Relaxed structures: amorphous Zn36Ga33W17In14 oxide

A learned potential made each cell by melting and quenching, and DFT then relaxed it at 0 K.

A cell of the glass, with its volume free (Ga13In5O62W7Zn14), relaxed in r2SCAN+rVV10:
101
Lattice="11.0443 0 0 0 11.0443 0 0 0 11.0443" pbc="T T T"
O 1.343 10.141 0.011
O 9.707 10.827 0.105
Zn 3.247 10.862 0.172
O 8.174 5.026 0.297
O 6.268 10.7 0.291
Zn 4.152 3.2 0.361
O 2.096 3.775 0.402
Zn 6.208 5.488 0.546
Zn 9.826 6.061 0.636
O 0.562 1.592 0.838
In 1.986 5.809 0.852
O 3.736 1.426 1.146
O 5.927 7.493 1.139
W 0.022 10.62 1.22
O 8.717 7.587 1.329
O 9.218 2.868 1.369
O 5.488 4.031 1.51
O 4.047 9.744 1.695
Zn 5.409 0.208 1.894
O 0.267 6.17 1.905
O 10.796 9.01 1.886
W 7.285 7.877 2.302
O 3.222 5.48 2.468
O 1.524 11.009 2.521
O 9.955 0.403 2.845
Ga 2.813 1.401 2.803
In 10.624 2.506 2.79
O 7.15 9.562 2.864
O 6.448 1.441 2.965
Ga 0.166 7.612 3.044
Ga 2.795 9.695 3.038
O 1.58 2.784 3.081
Ga 5.768 3.152 3.089
Zn 7.849 0.262 3.42
O 1.928 8.13 3.436
Ga 2.777 4.08 3.569
O 7.215 6.639 3.57
O 4.03 2.699 3.737
O 10.111 4.237 3.93
Zn 3.149 6.728 3.937
O 3.489 0.082 4.073
O 9.866 7.807 4.193
O 6.257 4.217 4.542
Ga 10.22 0.193 4.746
O 4.674 7.552 4.686
O 10.609 1.976 4.955
O 2.412 5.138 5.029
O 8.504 10.896 5.217
In 6.134 6.212 5.419
O 0.532 10.212 5.431
W 9.895 3.709 5.637
Ga 9.168 7.087 5.65
In 4.107 1.026 5.776
O 8.989 5.267 5.997
Ga 6.63 3.329 6.128
O 5.987 1.648 6.25
O 8.419 2.721 6.184
O 7.503 7.633 6.189
Ga 4.174 8.435 6.227
O 2.338 8.571 6.445
Ga 2.164 4.166 6.596
O 4.858 10.11 6.598
Zn 7.657 0.683 6.691
O 3.288 2.745 6.715
O 0.302 3.916 6.695
O 10.529 7.275 7.004
O 6.302 4.848 7.122
Zn 1.458 7.002 7.099
W 1.176 10.133 7.134
O 2.603 0.113 7.329
O 4.913 7.219 7.416
O 2.341 5.527 7.822
O 10.988 0.103 7.909
Zn 6.766 8.129 7.858
Ga 4.686 10.27 8.443
O 0.845 8.733 8.466
O 7.823 0.723 8.557
Zn 3.679 2.437 8.601
Ga 7.251 5.289 8.663
O 8.431 6.794 8.676
W 9.967 7.768 8.761
O 9.24 9.341 8.848
In 4.098 5.877 8.941
O 8.388 3.933 8.957
O 4.862 0.962 9.075
O 6.203 9.373 9.077
Zn 9.556 0.315 9.237
O 1.675 2.334 9.19
O 4.273 3.906 9.638
O 6.023 6.094 9.766
O 3.663 9.561 9.818
Ga 6.568 0.701 9.879
O 10.005 2.193 9.914
Zn 2.014 8.534 10.056
O 10.757 7.241 10.271
O 2.86 6.862 10.417
W 0.711 2.874 10.565
O 10.743 4.426 10.632
W 8.616 3.297 10.725
O 7.117 2.332 10.76
Zn 5.435 8.965 10.893

A cell of the glass, with its volume free (Ga12In6O59W6Zn14), relaxed in r2SCAN+rVV10:
97
Lattice="10.7722 0 0 0 10.7722 0 0 0 10.7722" pbc="T T T"
In 5.009 2.312 0.051
O 9.309 5.991 0.111
W 9.133 7.768 0.194
W 1.86 3.63 0.292
Ga 3.055 7.047 0.74
O 1.679 5.281 0.835
Ga 10.153 1.317 1.149
Ga 1.336 9.344 1.112
O 9.146 2.966 1.16
O 4.98 8.097 1.209
O 10.524 8.264 1.204
O 7.896 8.541 1.339
O 3.56 3.308 1.381
O 1.045 2.432 1.451
O 6.271 1.878 1.699
Ga 7.363 10.386 1.746
O 4.102 5.804 1.815
Zn 5.987 6.427 1.977
O 2.555 8.336 2.132
Ga 7.658 3.085 2.183
O 0.561 10.742 2.161
O 8.82 0.499 2.256
O 3.611 0.327 2.39
O 6.691 4.669 2.521
Ga 4.127 9.242 2.577
Zn 1.919 1.163 2.906
O 5.93 10.119 2.876
Ga 5.137 1.185 3.013
W 3.85 4.489 3.111
O 6.834 7.332 3.41
Zn 9.979 10.073 3.402
O 4.498 2.862 3.737
O 2.18 4.474 3.659
O 9.424 8.299 3.762
O 8.138 2.914 3.979
Zn 7.306 4.66 4.442
O 4.653 5.418 4.41
O 4.21 8.894 4.437
W 8 7.722 4.674
O 5.529 0.93 4.842
O 1.957 1.762 4.755
O 10.058 0.465 4.903
O 7.594 9.63 5.019
Ga 5.771 9.801 4.979
Ga 9.186 2.038 5.185
O 8.54 6.008 5.177
O 1.726 9.529 5.373
Zn 3.728 2.079 5.498
In 1.36 3.783 5.563
O 0.349 5.626 5.667
Zn 0.916 0.529 6.021
O 6.409 7.613 5.961
Ga 6.329 2.133 6.055
O 6.477 3.974 6.097
Zn 5.095 5.987 6.171
W 3.149 8.852 6.2
O 10.385 2.949 6.286
O 3.301 7.077 6.41
O 9.232 8.092 6.447
O 7.963 1.52 6.507
Zn 8.647 10.336 6.533
O 4.691 9.822 6.638
O 3.028 3.533 6.739
W 10.057 6.496 6.826
O 4.902 1.78 7.217
O 10.222 0.062 7.527
O 1.633 1.297 7.888
O 8.932 5.589 7.858
O 2.435 9.196 7.917
O 5.838 5.885 7.956
O 0.536 6.984 7.991
In 6.585 7.928 7.988
O 7.288 9.992 8.006
In 7.245 4.26 8.07
Zn 5.516 0.07 8.228
Ga 3.236 2.212 8.176
In 10.357 2.13 8.283
Zn 2.259 7.174 8.746
O 8.665 3.102 8.963
In 0.64 10.113 9.022
O 4.997 8.952 9.177
Zn 4.771 5.102 9.448
O 4.237 0.94 9.495
O 9.637 8.808 9.546
Zn 8.368 10.597 9.504
O 3.149 3.381 9.681
O 0.519 3.524 9.806
O 6.033 3.775 9.802
O 3.561 6.367 9.837
Zn 3.383 9.848 9.754
O 7.31 7.554 9.915
O 9.955 0.77 10.128
Zn 9.379 4.14 10.423
O 1.929 8.161 10.429
O 1.849 10.665 10.599
Ga 6.087 8.759 10.664
O 6.794 10.512 10.759

A cell of the glass, with its volume free (Ga13In5O62W7Zn14), relaxed in r2SCAN+rVV10:
101
Lattice="10.9728 0 0 0 10.9728 0 0 0 10.9728" pbc="T T T"
O 6.671 2.58 0.077
Zn 10.532 10.587 0.236
W 2.633 3.83 0.261
In 6.929 6.212 0.333
O 5.008 6.914 0.379
O 1.342 10.139 0.724
Ga 9.601 7.729 0.833
Zn 10.848 3.007 0.975
O 9.274 9.53 1.119
O 4.078 9.528 1.209
Zn 4.703 0.355 1.472
O 3.039 1.589 1.561
O 2.245 7.049 1.637
Zn 7.441 9.779 1.558
O 7.621 4.645 1.683
O 10.881 1.197 1.767
W 6.875 2.806 1.764
Ga 1.639 0.425 1.968
O 2.563 4.174 2.001
O 7.394 7.638 2.024
Ga 3.841 7.908 2.038
O 6.674 0.791 2.068
O 9.962 6.564 2.239
O 5.333 3.194 2.539
O 10.562 3.988 2.552
Ga 9.015 5.1 2.919
O 8.316 2.524 2.951
Zn 0.878 6.762 2.962
O 5.118 6.806 3.076
Ga 9.757 1.458 3.175
In 3.456 2.571 3.405
O 0.314 8.632 3.401
O 6.702 9.492 3.498
O 4.552 0.49 3.638
W 6.587 7.566 3.695
O 1.788 0.257 3.804
O 3.36 8.495 3.795
O 9.274 10.738 3.753
Ga 6.386 0.312 3.921
O 7.666 6.17 4.171
Ga 0.253 3.959 4.305
Ga 3.289 10.249 4.29
O 0.807 5.758 4.627
W 10.23 9.416 4.553
O 1.768 2.993 4.653
O 10.354 2.111 4.797
O 9.392 4.492 4.851
O 9.008 8.258 5.184
O 7.02 1.282 5.307
O 4.16 2.788 5.316
Zn 0.854 0.985 5.442
O 5.913 7.932 5.51
Zn 3.768 7.94 5.666
O 0.333 10.008 5.817
In 8.622 2.634 5.905
In 9.043 6.251 5.938
O 3.592 9.885 6.055
Ga 2.658 2.994 6.441
Ga 1.259 6.004 6.439
In 5.592 2.181 6.629
O 7.006 3.682 6.732
O 9.378 0.586 6.776
O 2.905 6.726 6.763
O 1.8 1.415 7.061
O 1.752 4.389 7.246
O 10.632 6.515 7.207
Ga 6.642 8.202 7.206
O 7.662 6.7 7.421
Zn 3.233 10.862 7.546
O 7.448 9.795 7.754
O 4.058 3.116 7.897
O 9.477 3.125 7.863
Zn 6.555 5.112 7.902
O 5.297 0.556 7.957
Zn 3.437 5.122 7.993
O 9.882 9.041 8.213
W 9.197 10.656 8.267
O 5.013 5.973 8.604
O 5.392 8.785 8.573
Zn 1.153 1.39 8.95
Zn 9.959 7.121 8.985
O 2.771 0.384 9.325
O 10.482 0.447 9.414
O 7.843 0.482 9.41
Zn 4.219 1.827 9.369
W 6.254 10.436 9.352
W 9.139 3.862 9.464
O 7.524 4.681 9.62
Ga 4.558 7.419 9.631
O 10.353 5.087 9.719
O 2.873 8.119 9.772
O 2.329 5.371 10.325
O 8.497 7.147 10.428
O 5.177 0.467 10.468
O 1.287 2.755 10.561
O 0.068 7.696 10.581
Zn 2.913 9.909 10.613
O 4.213 3.34 10.68
O 6.695 9.426 10.745
O 9.341 2.708 10.811
Ga 1.744 7.135 10.845

A cell of the glass, with its volume free (Ga13In5O62W7Zn14), relaxed in r2SCAN+rVV10:
101
Lattice="11.024 0 0 0 11.024 0 0 0 11.024" pbc="T T T"
O 4.664 6.34 0.042
O 8.606 1.991 0.184
Ga 5.613 10.818 0.199
Zn 5.847 4.887 0.337
In 2.437 9.734 0.531
Zn 10.707 7.948 0.806
Ga 9.211 4.792 0.92
O 2.354 1 1.063
O 10.521 6.096 1.124
O 2.256 6.899 1.203
Zn 6.508 2.156 1.335
O 5.01 3.474 1.44
O 7.472 5.014 1.489
W 7.314 8.164 1.536
O 6.375 9.664 1.509
O 4.997 0.8 1.683
W 3.492 2.415 1.735
O 2.284 3.722 1.773
O 10.217 3.655 1.924
O 0.706 9.13 1.93
Zn 9.442 1.969 2.042
O 9.013 8.518 2.009
O 3.443 9.258 2.279
In 0.808 5.041 2.434
O 8.753 0.315 2.638
O 6.531 7.241 2.825
O 7.505 2.617 2.898
Ga 2.066 8.162 2.951
In 10.261 10.079 3.108
Ga 7.041 4.377 3.195
Zn 4.268 10.813 3.18
O 0.293 1.043 3.283
O 3.523 1.931 3.421
O 1.556 6.531 3.679
O 5.505 4.938 3.969
Zn 7.655 1.058 4.104
O 0.574 3.845 4.289
Zn 5.659 6.834 4.472
O 8.138 5.097 4.613
O 1.912 9.123 4.616
W 0.252 2.149 4.695
O 9.936 9.286 4.974
O 4.567 10.562 5.02
Zn 2.707 6.132 5.18
O 9.625 1.966 5.402
O 6.47 2.283 5.548
O 4.212 7.476 5.509
O 7.413 10.813 5.504
O 3.181 4.369 5.594
O 7.534 7.656 5.638
Ga 3.476 9.238 5.596
O 1.506 1.598 5.809
In 5.19 3.908 5.791
Zn 0.462 8.572 5.818
Ga 8.37 9.361 5.972
Zn 5.732 0.548 6.233
W 8.082 5.97 6.182
O 9.864 6.385 6.307
Zn 8.134 2.452 6.526
O 6.173 5.68 6.624
O 1.567 7.009 6.571
In 2.476 3.068 7.037
Ga 0.378 5.727 7.101
O 8.332 4.276 7.192
O 3.182 9.407 7.43
O 0.673 3.98 7.502
Zn 4.919 6.993 7.452
O 4.444 3.214 7.673
O 0.535 9.108 7.713
O 8.673 9.252 7.777
O 5.207 0.637 8.098
Ga 2.035 8.1 8.196
O 5.71 8.593 8.152
O 2.196 1.483 8.409
O 7.873 1.883 8.372
O 8 6.513 8.353
Ga 4.581 9.989 8.509
O 3.37 6.763 8.66
Ga 10.207 9.543 8.78
Ga 7.643 4.64 8.876
O 0.184 6.205 8.893
Zn 7.348 8.49 9.069
Ga 5.091 2.33 9.162
Ga 9.534 6.636 9.441
O 9.767 0.179 9.459
Zn 0.47 4.326 9.5
O 6.171 3.997 9.655
W 8.176 0.922 9.838
W 1.854 1.453 10.147
O 9.128 4.849 10.07
O 2.015 8.17 10.127
O 9.816 8.317 10.144
O 7.287 10.323 10.132
O 1.197 10.789 10.23
O 2.221 4.887 10.309
O 4.186 10.1 10.338
O 0.518 2.606 10.356
O 6.221 1.471 10.503
O 3.605 2.262 10.459
W 2.956 6.47 10.577
O 7.294 7.435 10.932

A cell of the glass, with its volume free (Ga14In6O62W6Zn14), relaxed in r2SCAN+rVV10:
102
Lattice="10.9672 0 0 0 10.9672 0 0 0 10.9672" pbc="T T T"
Ga 4.455 9.137 0.367
O 0.029 10.393 0.745
O 2.048 1.37 0.828
O 5.344 2.149 1.14
O 1.243 4.253 1.124
Ga 1.304 8.985 1.129
O 6.111 9.423 1.084
Zn 2.493 6.324 1.222
O 3.073 8.279 1.191
Ga 7.698 8.486 1.188
O 0.552 7.258 1.287
O 7.238 6.745 1.39
W 3.888 1.151 1.465
O 8.559 1.649 1.483
Zn 10.698 5.528 1.589
O 8.38 4.438 1.949
Ga 1.446 2.668 2.051
In 9.848 0.236 2.305
In 6.979 2.696 2.435
O 8.365 9.576 2.529
O 3.5 5.398 2.585
O 4.252 10.863 2.63
O 3.129 2.37 2.811
Zn 6.335 10.337 2.788
O 0.002 2.009 2.887
Zn 9.745 3.426 2.894
O 1.397 9.726 2.86
Ga 7.487 5.883 3.045
O 6.184 4.471 3.266
O 10.773 5.094 3.489
O 6.576 1.087 3.594
O 5.928 6.781 3.853
W 4.584 5.374 3.975
O 8.828 6.762 4.001
O 8.514 2.66 4.311
O 10.195 10.444 4.265
In 8.74 8.842 4.469
O 0.163 7.874 4.637
W 1.138 10.046 4.6
Zn 3.348 1.993 4.731
O 6.662 9.709 4.724
O 1.827 0.707 4.756
O 4.297 3.899 4.968
W 10.705 6.182 5.035
O 3.762 6.507 5.134
Ga 6.316 0.528 5.321
Zn 5.91 8.031 5.314
O 2.477 9.051 5.281
O 10.176 4.151 5.807
O 1.296 5.658 5.827
O 4.765 1.298 5.861
W 8.985 2.887 6.015
O 7.216 7.061 6.397
Ga 3.19 7.739 6.352
O 2.33 2.781 6.496
O 9.696 6.502 6.513
O 8.898 9.159 6.53
O 0.405 10.27 6.467
O 7.707 0.929 6.642
O 10.19 1.663 6.784
Zn 4.472 3.058 6.839
O 7.682 3.77 6.827
O 4.811 8.454 6.807
Zn 1.293 1.243 6.949
Ga 9.543 10.84 7.005
Ga 2.006 4.504 7.147
O 3.764 4.807 7.738
W 8.385 7.479 7.671
O 2.096 7.603 7.76
In 0.794 9.176 8.188
Ga 6.645 1.125 8.306
O 5.607 2.639 8.361
Ga 5.45 9.089 8.381
O 5.241 10.907 8.445
Zn 6.846 4.184 8.522
O 1.967 0.3 8.582
O 0.886 4.542 8.63
O 10.084 7.845 8.6
O 7.306 8.8 8.578
O 7.982 6.154 8.817
O 10.188 10.632 8.79
Zn 3.741 1.036 9.146
Zn 10.088 4.345 9.244
Zn 2.799 7.289 9.528
O 7.821 0.77 9.638
Ga 4.187 4.473 9.555
O 8.37 3.698 9.708
O 4.504 8.268 9.716
Zn 8.566 9.995 9.717
O 3.185 2.893 9.874
O 5.863 4.954 10.034
In 0.678 0.671 10.185
O 1.192 8.509 10.155
O 10.92 2.598 10.253
Ga 1.58 3.823 10.261
O 2.84 5.557 10.397
Ga 10.484 7.523 10.467
Zn 8.852 2.083 10.616
O 9.93 5.745 10.751
In 7.767 5.362 10.917
O 8.979 8.564 10.895
O 3.927 10.944 10.946

A cell of the glass, with its volume free (Ga12In6O62W7Zn14), relaxed in r2SCAN+rVV10:
101
Lattice="10.9934 0 0 0 10.9934 0 0 0 10.9934" pbc="T T T"
O 10.797 6.454 0.042
W 1.203 9.752 0.052
O 8.132 4.381 0.232
O 1.104 0.88 0.52
O 3.627 2.032 0.52
O 9.5 1.815 0.571
Zn 5.376 2.772 0.557
O 10.624 9.165 0.609
Zn 8.131 0.446 0.676
O 8.161 7.762 0.671
O 4.946 8.511 0.696
O 1.434 4.021 0.952
Ga 5.561 10.146 1.046
In 6.896 5.827 1.185
O 2.507 9.969 1.386
O 6.922 2.038 1.603
Ga 8.556 3.182 1.587
Ga 2.947 0.81 1.73
O 5.239 4.509 1.652
Zn 3.363 4.933 1.733
O 2.485 6.62 1.928
Ga 0.077 1.46 1.964
Zn 3.491 8.234 2.059
O 4.706 0.264 2.221
O 7.121 10.436 2.181
Zn 7.779 8.589 2.452
O 10.039 0.084 2.662
O 10.268 3.015 2.658
Ga 0.757 4.168 2.678
O 7.878 4.437 2.87
O 6.676 7.07 2.878
O 1.784 1.53 2.992
W 6.307 1.022 3.302
Zn 5.938 4.055 3.401
O 10.82 5.569 3.4
O 2.427 4.318 3.495
O 5.039 2.32 3.702
Zn 1.79 6.478 3.681
O 3.675 8.681 3.906
O 7.778 1.672 4.046
O 8.767 9.098 4.011
Ga 9.278 4.834 4.057
Zn 2.965 2.627 4.157
O 0.791 9.59 4.19
W 10.152 10.253 4.279
Ga 6.8 6.612 4.673
O 5.959 10.88 4.681
O 5.707 5.126 4.956
Zn 5.145 9.061 4.982
O 8.542 6.206 5.167
O 9.911 0.635 5.396
O 1.619 7.103 5.379
O 9.091 3.704 5.534
In 2.389 9.073 5.578
O 6.531 8.057 5.748
O 3.162 1.975 5.961
Zn 8.065 9.023 6.122
O 9.98 9.06 6.219
In 8.354 1.904 6.26
O 6.228 2.417 6.324
Zn 10.987 7.32 6.313
In 4.875 0.801 6.436
O 1.515 0.006 6.466
Ga 5.762 4.178 6.543
O 4.106 9.903 6.46
O 0.997 3.371 6.617
Ga 8.661 5.072 6.745
O 7.718 10.863 7.039
W 1.642 1.712 7.126
O 10.272 5.777 7.25
O 7.007 5.121 7.547
O 1.399 8.497 7.514
O 4.285 4.526 7.632
In 10.915 10.059 7.796
O 10.87 1.245 7.868
Ga 0.513 4.61 7.88
O 8.663 3.083 8.157
O 5.551 0.686 8.431
O 2.5 1.86 8.651
Ga 2.307 7.502 8.707
O 4.074 6.979 8.811
O 6.674 8.957 8.837
W 7.005 10.708 8.794
O 1.487 5.85 8.868
O 9.843 8.659 9.103
Zn 7.638 4.336 9.34
W 4.644 5.098 9.333
O 8.615 6.274 9.392
O 8.642 0.289 9.502
In 9.87 2.085 9.505
O 0.37 3.647 9.529
O 1.079 10.534 9.456
O 5.694 3.645 9.774
Zn 5.361 7.997 9.885
O 5.939 6.141 10.269
O 3.273 4.765 10.394
W 9.447 7.45 10.359
O 2.001 8.249 10.403
Zn 2.039 2.455 10.519
Ga 1.051 5.166 10.573
O 6.474 10.946 10.68
